Relaxed structures: Fm-3m Rb2S(110) on P3221 SiO2(01-11)

3 cells of Rb2S(110) on 4 of SiO2(01-11), with [1-1-2] along [2-1-10]; the film is strained by +3.1% and +2.4% in the plane and −2.3% along its normal. The learned potential PET-MAD placed the film on the substrate, for up to three pairs of terminations. DFT then relaxed up to 6 Å on each side of the interface, with the rest of the substrate held and the rest of the film rigid, and the same atoms of each slab alone.

The interface (144 O, 42 Rb, 21 S and 72 Si atoms), relaxed in r2SCAN+rVV10:
279
Lattice="-9.748 0 0 0 -13.6808 0 0 0 50.4" pbc="T T F"
O -6.203 -8.203 6.841
O -1.329 -8.203 6.841
O -8.64 -1.363 6.841
O -3.766 -1.363 6.841
O -7.939 -10.209 7.64
O -3.065 -10.209 7.64
O -5.503 -3.368 7.64
O -0.628 -3.368 7.64
Si -7.017 -8.865 7.956
Si -2.143 -8.865 7.956
Si -9.454 -2.025 7.956
Si -4.58 -2.025 7.956
O -4.987 -12.065 8.106
O -0.113 -12.065 8.106
O -7.424 -5.225 8.106
O -2.55 -5.225 8.106
Si -8.438 -11.415 8.526
Si -3.564 -11.415 8.526
Si -6.001 -4.575 8.526
Si -1.127 -4.575 8.526
O -7.445 -12.691 8.654
O -2.571 -12.691 8.654
O -8.102 -7.816 8.745
O -3.228 -7.816 8.745
O -5.008 -5.851 8.654
O -0.134 -5.851 8.654
O -5.665 -0.976 8.745
O -0.791 -0.976 8.745
Si -5.941 -13.118 8.811
Si -1.067 -13.118 8.811
Si -8.378 -6.278 8.811
Si -3.504 -6.278 8.811
O -6.168 -9.375 9.313
O -1.294 -9.375 9.313
O -8.605 -2.534 9.313
O -3.731 -2.534 9.313
O -8.648 -10.972 10.086
O -3.774 -10.972 10.086
O -6.211 -4.132 10.086
O -1.337 -4.132 10.086
O -5.596 -12.841 10.757
O -0.722 -12.841 10.757
Si -6.154 -8.978 10.845
Si -1.28 -8.978 10.845
O -8.033 -6.001 10.757
O -3.159 -6.001 10.757
Si -8.591 -2.137 10.845
Si -3.717 -2.137 10.845
O -5.162 -7.708 11.128
O -0.288 -7.708 11.128
O -7.599 -0.868 11.128
O -2.725 -0.868 11.128
Si -9.575 -11.444 11.279
Si -4.701 -11.444 11.279
Si -7.138 -4.604 11.279
Si -2.264 -4.604 11.279
O -7.569 -8.545 11.48
O -2.695 -8.545 11.48
O -5.132 -1.704 11.48
O -0.258 -1.704 11.48
O -5.731 -10.295 11.708
O -0.857 -10.295 11.708
Si -8.588 -7.352 11.699
Si -3.714 -7.352 11.699
O -8.168 -3.454 11.708
O -3.294 -3.454 11.708
Si -6.151 -0.511 11.699
Si -1.277 -0.511 11.699
O -8.641 -11.759 12.534
O -3.767 -11.759 12.534
O -6.204 -4.918 12.534
O -1.33 -4.918 12.534
O -8.641 -7.034 13.275
O -3.767 -7.034 13.275
O -6.204 -0.194 13.275
O -1.33 -0.194 13.275
Si -8.616 -11.497 14.13
Si -3.742 -11.497 14.13
Si -6.179 -4.657 14.13
Si -1.305 -4.657 14.13
O -5.636 -8.566 14.278
O -0.762 -8.566 14.278
O -8.073 -1.726 14.278
O -3.199 -1.726 14.278
O -7.656 -10.236 14.45
O -2.782 -10.236 14.45
O -5.219 -3.396 14.45
O -0.345 -3.396 14.45
Si -9.575 -7.279 14.565
Si -4.701 -7.279 14.565
Si -7.138 -0.438 14.565
Si -2.264 -0.438 14.565
O -5.219 -11.161 14.68
O -0.345 -11.161 14.68
O -7.656 -4.321 14.68
O -2.782 -4.321 14.68
O -8.073 -12.832 14.852
O -3.199 -12.832 14.852
O -5.636 -5.992 14.852
O -0.762 -5.992 14.852
Si -6.179 -9.9 15.001
Si -1.305 -9.9 15.001
Si -8.616 -3.06 15.001
Si -3.742 -3.06 15.001
O -8.641 -7.523 15.856
O -3.767 -7.523 15.856
O -6.204 -0.683 15.856
O -1.33 -0.683 15.856
O -6.204 -9.639 16.596
O -1.33 -9.639 16.596
O -8.641 -2.799 16.596
O -3.767 -2.799 16.596
Si -8.616 -7.262 17.451
Si -3.742 -7.262 17.451
Si -6.179 -0.421 17.451
Si -1.305 -0.421 17.451
O -8.073 -11.171 17.6
O -3.199 -11.171 17.6
O -5.636 -4.33 17.6
O -0.762 -4.33 17.6
O -5.219 -12.841 17.772
O -0.345 -12.841 17.772
O -7.656 -6.001 17.772
O -2.782 -6.001 17.772
Si -7.138 -9.883 17.887
Si -2.264 -9.883 17.887
Si -9.575 -3.043 17.887
Si -4.701 -3.043 17.887
O -5.219 -6.926 18.002
O -0.345 -6.926 18.002
O -7.656 -0.085 18.002
O -2.782 -0.085 18.002
O -8.073 -8.596 18.174
O -3.199 -8.596 18.174
O -5.636 -1.756 18.174
O -0.762 -1.756 18.174
Si -8.616 -12.505 18.322
Si -3.742 -12.505 18.322
Si -6.179 -5.665 18.322
Si -1.305 -5.665 18.322
O -6.204 -10.128 19.177
O -1.33 -10.128 19.177
O -8.641 -3.287 19.177
O -3.767 -3.287 19.177
O -8.641 -12.244 19.918
O -3.767 -12.244 19.918
O -6.204 -5.403 19.918
O -1.33 -5.403 19.918
Si -3.73 -2.915 20.743
Si -6.159 -9.864 20.782
Si -1.287 -9.828 20.767
O -8.125 -6.945 20.77
Si -8.612 -3.054 20.78
O -5.726 -0.109 20.844
O -3.245 -6.894 20.865
O -0.693 -0.059 20.899
O -0.279 -8.635 21.031
O -2.692 -1.727 20.969
O -5.174 -8.622 21.077
O -7.666 -1.789 21.07
Si -4.762 -12.534 21.177
Si -7.178 -5.701 21.175
Si -2.236 -5.695 21.192
Si -9.432 -12.552 21.265
O -7.63 -9.511 21.337
O -2.746 -9.504 21.325
O -0.352 -2.707 21.295
O -5.193 -2.641 21.304
O -5.638 -11.215 21.473
O -8.058 -4.385 21.488
Si -8.576 -8.23 21.641
Si -1.244 -1.401 21.636
O -0.719 -11.193 21.741
Si -3.733 -8.237 21.676
O -3.201 -4.303 21.678
Si -6.221 -1.413 21.68
O -1.187 -5.933 22.343
O -8.38 -12.761 22.438
O -3.911 -12.915 22.471
O -6.321 -6.133 22.456
O -8.614 -7.876 23.202
O -3.641 -7.865 23.211
O -6.27 -1.211 23.249
O -1.237 -1.048 23.183
Si -3.57 -4.019 23.509
Si -1.053 -10.967 23.6
O -3.306 -2.475 23.594
O -0.794 -9.427 23.735
O -5.075 -4.386 23.793
O -2.554 -11.332 23.908
Si -1.099 -5.6 23.933
Si -3.66 -12.541 24.034
Si -6.067 -5.672 23.994
Si -8.256 -12.44 24.059
O -0.005 -4.485 24.156
O -0.058 -11.963 24.343
O -7.298 -11.188 24.297
O -5.392 -9.414 24.255
O -2.597 -5.028 24.261
Si -2.217 -1.497 24.449
Si -9.592 -8.273 24.484
O -8.076 -2.645 24.588
Si -4.384 -8.177 24.672
O -0.851 -6.98 24.671
Si -6.949 -1.47 24.749
O -4.914 -11.956 24.824
O -5.377 -6.845 24.833
O -7.364 -5.194 24.776
O -3.064 -0.138 24.762
O -7.878 -0.062 24.899
Si -5.949 -10.684 25.114
Si -8.535 -4.087 25.185
O -1.568 -2.252 25.618
O -8.985 -8.659 25.847
O -3.424 -8.372 25.874
O -5.929 -1.711 25.887
S -6.142 -10.307 27.111
Rb -7.12 -7.17 27.12
S -8.989 -4.361 27.175
Rb -2.618 -10.659 27.33
Rb -3.73 -2.889 27.27
Rb -1.432 -7.276 27.351
Rb -9.627 -1.01 27.379
Rb -5.769 -13.388 27.638
S -2.707 -13.64 28.313
Rb -7.77 -10.425 30.03
Rb -7.423 -3.385 30.058
S -1.122 -8.912 30.183
Rb -4.307 -8.008 30.201
S -4.323 -4.708 30.189
Rb -1.121 -5.475 30.309
S -7.624 -0.075 30.316
Rb -0.977 -12.409 30.512
Rb -4.402 -1.252 30.569
S -2.718 -13.664 32.914
Rb -5.942 -12.514 32.914
Rb -2.744 -10.26 32.912
S -5.967 -9.104 32.914
Rb -9.191 -7.954 32.914
Rb -5.994 -5.699 32.912
S -9.217 -4.543 32.914
Rb -2.692 -3.394 32.914
Rb -9.243 -1.139 32.912
S -7.592 -13.664 35.58
Rb -1.068 -12.514 35.58
Rb -7.618 -10.26 35.577
S -1.093 -9.104 35.58
Rb -4.317 -7.954 35.58
Rb -1.12 -5.699 35.577
S -4.343 -4.543 35.58
Rb -7.566 -3.394 35.58
Rb -4.369 -1.139 35.577
S -2.718 -13.664 38.245
Rb -5.942 -12.514 38.245
Rb -2.744 -10.26 38.243
S -5.967 -9.104 38.245
Rb -9.191 -7.954 38.245
Rb -5.994 -5.699 38.243
S -9.217 -4.543 38.245
Rb -2.692 -3.394 38.245
Rb -9.243 -1.139 38.243
Rb -1.039 -12.495 40.857
Rb -7.646 -10.278 40.855
Rb -4.288 -7.935 40.857
Rb -1.147 -5.718 40.855
Rb -7.537 -3.375 40.857
Rb -4.396 -1.158 40.855
S -7.595 -13.669 41.014
S -1.096 -9.108 41.014
S -4.345 -4.548 41.014
S -2.723 -13.666 43.365
S -5.973 -9.105 43.365
S -9.222 -4.545 43.365
Rb -5.836 -12.44 43.607
Rb -2.851 -10.34 43.604
Rb -9.085 -7.88 43.607
Rb -6.101 -5.779 43.604
Rb -2.586 -3.32 43.607
Rb -9.35 -1.219 43.604

The strained slab of Fm-3m Rb2S(110) alone (42 Rb and 21 S atoms), relaxed in r2SCAN+rVV10:
63
Lattice="-9.748 0 0 0 -13.6808 0 0 0 30.24" pbc="T T F"
Rb -5.804 -12.405 7.097
Rb -2.815 -10.309 7.112
Rb -9.053 -7.854 7.095
Rb -6.067 -5.755 7.132
Rb -2.55 -3.292 7.099
Rb -9.31 -1.183 7.103
S -2.686 -13.633 7.337
S -5.941 -9.076 7.345
S -9.182 -4.511 7.342
S -7.559 -13.624 9.686
S -1.064 -9.063 9.689
S -4.306 -4.502 9.692
Rb -0.999 -12.451 9.836
Rb -4.249 -7.889 9.837
Rb -1.109 -5.683 9.845
Rb -7.494 -3.328 9.84
Rb -4.362 -1.122 9.843
Rb -7.62 -10.247 9.852
S -2.683 -13.619 12.452
Rb -5.907 -12.47 12.452
Rb -2.709 -10.215 12.45
S -5.932 -9.059 12.452
Rb -9.156 -7.909 12.452
Rb -5.958 -5.655 12.45
S -9.182 -4.498 12.452
Rb -2.657 -3.349 12.452
Rb -9.208 -1.094 12.45
S -7.557 -13.619 15.118
Rb -1.033 -12.47 15.118
Rb -7.583 -10.215 15.116
S -1.058 -9.059 15.118
Rb -4.282 -7.909 15.118
Rb -1.084 -5.655 15.116
S -4.308 -4.498 15.118
Rb -7.531 -3.349 15.118
Rb -4.334 -1.094 15.116
S -2.683 -13.619 17.784
Rb -5.907 -12.47 17.783
Rb -2.709 -10.215 17.781
S -5.932 -9.059 17.784
Rb -9.156 -7.909 17.783
Rb -5.958 -5.655 17.781
S -9.182 -4.498 17.784
Rb -2.657 -3.349 17.783
Rb -9.208 -1.094 17.781
Rb -1.004 -12.451 20.396
Rb -7.611 -10.234 20.393
Rb -4.253 -7.89 20.396
Rb -1.112 -5.673 20.393
Rb -7.502 -3.33 20.396
Rb -4.361 -1.113 20.393
S -7.559 -13.624 20.553
S -1.061 -9.063 20.553
S -4.31 -4.503 20.553
S -2.688 -13.621 22.903
S -5.938 -9.061 22.903
S -9.187 -4.5 22.903
Rb -5.801 -12.395 23.145
Rb -2.816 -10.295 23.142
Rb -9.05 -7.835 23.145
Rb -6.065 -5.734 23.142
Rb -2.551 -3.275 23.145
Rb -9.315 -1.174 23.142
